Relaxed structures from a DFT study of a free-standing 1.78 nm thick (111) film of Ir (Fm-3m); 8 atomic layers

They can include metastable forms, forms that only their symmetry keeps from distorting, and reference structures, such as a clean host or a free molecule. Many lattices were held, and may come from another functional.

A film (8 Ir atoms), relaxed in PBEsol:
8
Lattice="2.724 0 0 1.362 2.3591 0 0 0 30.6" pbc="T T F"
Ir 1.362 0.786 7.625
Ir 0 0 9.785
Ir 2.724 1.573 11.98
Ir 1.362 0.786 14.194
Ir 0 0 16.406
Ir 2.724 1.573 18.62
Ir 1.362 0.786 20.815
Ir 0 0 22.975

A film (8 Ir atoms), relaxed in r2SCAN:
8
Lattice="2.724 0 0 1.362 2.3591 0 0 0 30.6" pbc="T T F"
Ir 1.362 0.786 7.571
Ir 0 0 9.745
Ir 2.724 1.573 11.955
Ir 1.362 0.786 14.19
Ir 0 0 16.41
Ir 2.724 1.573 18.645
Ir 1.362 0.786 20.855
Ir 0 0 23.029
